Relaxed structures: Pnma SrCaSn(100) on P21/c TaON(100)

1 cell of SrCaSn(100) on 2 of TaON(100), with [010] along [001]; the film is strained by +4.8% and +0.6% in the plane and −2.0% along its normal. The learned potential PET-MAD placed the film on the substrate, for up to three pairs of terminations. DFT then relaxed up to 6 Å on each side of the interface, with the rest of the substrate held and the rest of the film rigid, and the same atoms of each slab alone.

The interface (12 Ca, 32 N, 32 O, 12 Sn, 12 Sr and 32 Ta atoms), relaxed in r2SCAN+rVV10:
132
Lattice="0 5.1739 0 -10.0627 0 0 0 0 57.6" pbc="T T F"
O -8.894 0.209 6.515
O -3.862 0.209 6.515
O -8.714 2.797 6.515
O -3.683 2.797 6.515
Ta -7.905 1.401 7.657
Ta -2.874 1.401 7.657
Ta -9.705 3.987 7.66
Ta -4.674 3.987 7.66
N -6.296 0.172 8.248
N -1.264 0.172 8.248
N -6.283 2.757 8.25
N -1.252 2.757 8.25
N -8.768 0.059 9.002
N -3.737 0.059 9.002
N -8.843 2.645 9.003
N -3.812 2.645 9.003
Ta -5.309 1.399 9.617
Ta -0.277 1.399 9.617
Ta -7.27 3.986 9.615
Ta -2.238 3.986 9.615
O -6.667 2.288 10.743
O -1.636 2.288 10.743
O -5.911 4.875 10.742
O -0.88 4.875 10.742
O -9.205 1.373 11.396
O -4.174 1.373 11.396
O -8.403 3.96 11.394
O -3.372 3.96 11.394
Ta -7.772 2.242 12.499
Ta -2.74 2.242 12.499
Ta -9.838 4.829 12.499
Ta -4.807 4.829 12.499
N -6.321 0.995 13.231
N -1.29 0.995 13.231
N -6.257 3.582 13.231
N -1.226 3.582 13.231
N -8.773 0.886 13.79
N -3.742 0.886 13.79
N -8.837 3.473 13.79
N -3.805 3.473 13.79
Ta -5.256 2.226 14.521
Ta -0.225 2.226 14.521
Ta -7.322 4.813 14.521
Ta -2.291 4.813 14.521
O -5.895 0.496 15.645
O -0.864 0.496 15.645
O -6.683 3.083 15.645
O -1.652 3.083 15.645
O -9.199 2.208 16.263
O -4.168 2.208 16.263
O -8.411 4.795 16.263
O -3.379 4.795 16.263
Ta -9.838 0.478 17.387
Ta -4.807 0.478 17.387
Ta -7.772 3.065 17.387
Ta -2.74 3.065 17.387
N -6.321 1.818 18.119
N -1.29 1.818 18.119
N -6.257 4.405 18.119
N -1.226 4.405 18.119
N -8.773 1.709 18.678
N -3.742 1.709 18.678
N -8.837 4.296 18.678
N -3.805 4.296 18.678
Ta -7.322 0.463 19.409
Ta -2.291 0.463 19.409
Ta -5.256 3.049 19.409
Ta -0.225 3.049 19.409
O -5.89 1.326 20.524
O -0.859 1.326 20.524
O -6.688 3.912 20.526
O -1.655 3.914 20.529
O -8.434 0.426 21.163
O -3.406 0.425 21.16
O -9.18 3.017 21.171
O -4.15 3.018 21.173
Ta -9.794 1.334 22.295
Ta -4.771 1.333 22.285
Ta -7.816 3.92 22.292
Ta -2.776 3.92 22.292
N -6.263 0.057 22.892
N -1.224 0.057 22.895
N -6.333 2.634 22.888
N -1.288 2.636 22.888
N -8.812 0.009 23.69
N -3.777 0.013 23.683
N -8.812 2.611 23.697
N -3.779 2.6 23.688
Ta -7.235 1.34 24.213
Ta -2.199 1.341 24.194
Ta -5.37 3.925 24.225
Ta -0.356 3.928 24.247
O -6.283 0.017 25.424
O -6.256 2.585 25.418
O -1.233 2.571 25.448
O -1.251 0.036 25.457
Sr -5.318 1.296 27.199
Ca -1.171 1.302 27.359
Sn -3.399 3.881 28.629
Sn -8.412 1.295 28.961
Ca -6.658 3.881 29.572
Sr -0.396 3.88 30.436
Sr -3.934 1.294 30.944
Ca -7.874 1.293 32.063
Sn -6.016 3.878 32.787
Sn -0.981 1.29 32.938
Ca -2.811 3.886 33.688
Sr -8.983 3.883 34.736
Sr -5.322 1.302 35.118
Ca -1.431 1.296 36.16
Sn -3.258 3.891 36.908
Sn -8.29 1.308 37.067
Ca -6.461 3.886 37.811
Sr -0.29 3.889 38.856
Sr -3.953 1.294 39.239
Ca -7.842 1.302 40.287
Sn -6.016 3.878 41.035
Sn -0.981 1.29 41.186
Ca -2.811 3.886 41.936
Sr -8.983 3.883 42.983
Sr -5.322 1.302 43.366
Ca -1.431 1.296 44.408
Sn -3.258 3.891 45.156
Sn -8.29 1.308 45.315
Ca -6.452 3.891 46.027
Sr -0.251 3.893 47.095
Sr -3.947 1.303 47.55
Ca -7.669 1.306 48.498
Sn -5.965 3.893 49.197
Sn -0.87 1.304 49.657
Ca -2.928 3.893 50.22
Sr -8.996 3.89 50.919

The strained slab of Pnma SrCaSn(100) alone (12 Ca, 12 Sn and 12 Sr atoms), relaxed in r2SCAN+rVV10:
36
Lattice="0 5.1739 0 -10.0627 0 0 0 0 38.4" pbc="T T F"
Sr -5.322 1.284 7.31
Ca -1.358 1.283 8.001
Sn -3.399 3.871 8.602
Sn -8.363 1.284 9.034
Ca -6.679 3.872 9.726
Sr -0.348 3.87 10.688
Sr -4.04 1.285 11.149
Ca -7.903 1.285 12.202
Sn -6.07 3.871 12.94
Sn -1.035 1.282 13.09
Ca -2.865 3.879 13.841
Sr -9.037 3.876 14.888
Sr -5.376 1.295 15.271
Ca -1.484 1.289 16.313
Sn -3.312 3.884 17.061
Sn -8.344 1.3 17.219
Ca -6.515 3.879 17.964
Sr -0.344 3.882 19.009
Sr -4.007 1.287 19.391
Ca -7.896 1.294 20.439
Sn -6.07 3.871 21.188
Sn -1.035 1.282 21.338
Ca -2.865 3.879 22.089
Sr -9.037 3.876 23.136
Sr -5.376 1.295 23.519
Ca -1.484 1.289 24.561
Sn -3.312 3.884 25.309
Sn -8.344 1.3 25.467
Ca -6.506 3.884 26.18
Sr -0.304 3.886 27.247
Sr -4.001 1.296 27.703
Ca -7.723 1.298 28.651
Sn -6.019 3.885 29.349
Sn -0.924 1.297 29.809
Ca -2.982 3.886 30.373
Sr -9.05 3.883 31.072
